Relaxed structures: Li3Ag2AuAt6

In Li3Ag2AuAt6, every Au atom was replaced by Cu, In or Hg. Each began in the structure of Li3Ag2AuAt6, and the atoms and the lattice relaxed within its symmetry.

Li3Ag2AuAt6 (P31m), relaxed in r2SCAN (our DFT code):
{"group": "P31m", "cell": {"a": 8.233, "c": 7.629}, "sites": [["Ag", "2b", "1/3", "2/3", 0.4932], ["At", "1a", 0, 0, 0.115], ["At", "2b", "1/3", "2/3", 0.1086], ["At", "3c", 0, 0.3303, 0.6224], ["Au", "1a", 0, 0, 0.496], ["Li", "3c", 0, 0.332, 0.0028]]}

Li3Ag2AuAt6 (P31m), relaxed in N12 (VASP):
{"group": "P31m", "cell": {"a": 8.204, "c": 7.583}, "sites": [["Ag", "2b", "1/3", "2/3", 0.507], ["At", "1a", 0, 0, 0.8858], ["At", "2b", "1/3", "2/3", 0.8914], ["At", "3c", 0, 0.669, 0.3781], ["Au", "1a", 0, 0, 0.5037], ["Li", "3c", 0, 0.6679, 0.9963]]}

Li3CuAg2At6 (P31m), relaxed in PBEsol (our DFT code):
{"group": "P31m", "cell": {"a": 7.985, "c": 7.467}, "sites": [["Ag", "2b", "1/3", "2/3", 0.5045], ["At", "1a", 0, 0, 0.8621], ["At", "2b", "1/3", "2/3", 0.8911], ["At", "3c", 0, 0.6851, 0.3832], ["Cu", "1a", 0, 0, 0.5035], ["Li", "3c", 0, 0.6725, 0.0011]]}

Li3CuAg2At6 (P31m), relaxed in HSE06 (our DFT code):
{"group": "P31m", "cell": {"a": 8.137, "c": 7.609}, "sites": [["Ag", "2b", "1/3", "2/3", 0.5059], ["At", "1a", 0, 0, 0.8654], ["At", "2b", "1/3", "2/3", 0.8935], ["At", "3c", 0, 0.6846, 0.3798], ["Cu", "1a", 0, 0, 0.5053], ["Li", "3c", 0, 0.6722, 0.0002]]}

Li3InAg2At6 (P31m), relaxed in PBEsol (our DFT code):
{"group": "P31m", "cell": {"a": 8.474, "c": 7.491}, "sites": [["Ag", "2b", "1/3", "2/3", 0.5178], ["At", "1a", 0, 0, 0.9403], ["At", "2b", "1/3", "2/3", 0.897], ["At", "3c", 0, 0.6155, 0.3669], ["In", "1a", 0, 0, 0.4684], ["Li", "3c", 0, 0.6607, 0.9901]]}

Li3InAg2At6 (P31m), relaxed in HSE06 (our DFT code):
{"group": "P31m", "cell": {"a": 8.516, "c": 7.873}, "sites": [["Ag", "2b", "1/3", "2/3", 0.5168], ["At", "1a", 0, 0, 0.9452], ["At", "2b", "1/3", "2/3", 0.8858], ["At", "3c", 0, 0.6191, 0.3592], ["In", "1a", 0, 0, 0.49], ["Li", "3c", 0, 0.6589, 0.9973]]}

Li3Ag2HgAt6 (P31m), relaxed in PBEsol (our DFT code):
{"group": "P31m", "cell": {"a": 8.401, "c": 7.366}, "sites": [["Ag", "2b", "1/3", "2/3", 0.5126], ["At", "1a", 0, 0, 0.908], ["At", "2b", "1/3", "2/3", 0.9019], ["At", "3c", 0, 0.6381, 0.3789], ["Hg", "1a", 0, 0, 0.4684], ["Li", "3c", 0, 0.6655, 0.9893]]}

Li3Ag2HgAt6 (P31m), relaxed in N12 (VASP):
{"group": "P31m", "cell": {"a": 8.423, "c": 7.651}, "sites": [["Ag", "2b", "1/3", "2/3", 0.4887], ["At", "1a", 0, 0, 0.0846], ["At", "2b", "1/3", "2/3", 0.1092], ["At", "3c", 0, 0.361, 0.6276], ["Hg", "1a", 0, 0, 0.5118], ["Li", "3c", 0, 0.3368, 0.0052]]}

Li3Ag2HgAt6 (P31m), relaxed in HSE06 (our DFT code):
{"group": "P31m", "cell": {"a": 8.448, "c": 7.725}, "sites": [["Ag", "2b", "1/3", "2/3", 0.5124], ["At", "1a", 0, 0, 0.914], ["At", "2b", "1/3", "2/3", 0.8911], ["At", "3c", 0, 0.6417, 0.3701], ["Hg", "1a", 0, 0, 0.4912], ["Li", "3c", 0, 0.663, 0.9957]]}

Li3Ag2HgAt6 (P31m), held on the lattice of Li3Ag2AuAt6, relaxed in r2SCAN (our DFT code):
{"group": "P31m", "cell": {"a": 8.223, "c": 7.64}, "sites": [["Ag", "2b", "1/3", "2/3", 0.515], ["At", "1a", 0, 0, 0.9215], ["At", "2b", "1/3", "2/3", 0.8906], ["At", "3c", 0, 0.6417, 0.3642], ["Hg", "1a", 0, 0, 0.5035], ["Li", "3c", 0, 0.6624, 0.9936]]}

Li3Ag2HgAt6 (P31m), held on the lattice of Li3Ag2AuAt6, relaxed in PBEsol (our DFT code):
{"group": "P31m", "cell": {"a": 8.12, "c": 7.481}, "sites": [["Ag", "2b", "1/3", "2/3", 0.514], ["At", "1a", 0, 0, 0.9205], ["At", "2b", "1/3", "2/3", 0.8923], ["At", "3c", 0, 0.6426, 0.3664], ["Hg", "1a", 0, 0, 0.5025], ["Li", "3c", 0, 0.6626, 0.9916]]}

Li3Ag2HgAt6 (P31m), held on the lattice of Li3Ag2AuAt6, relaxed in HSE06 (our DFT code):
{"group": "P31m", "cell": {"a": 8.238, "c": 7.659}, "sites": [["Ag", "2b", "1/3", "2/3", 0.4851], ["At", "1a", 0, 0, 0.0806], ["At", "2b", "1/3", "2/3", 0.1087], ["At", "3c", 0, 0.3565, 0.6361], ["Hg", "1a", 0, 0, 0.4971], ["Li", "3c", 0, 0.3376, 0.0055]]}
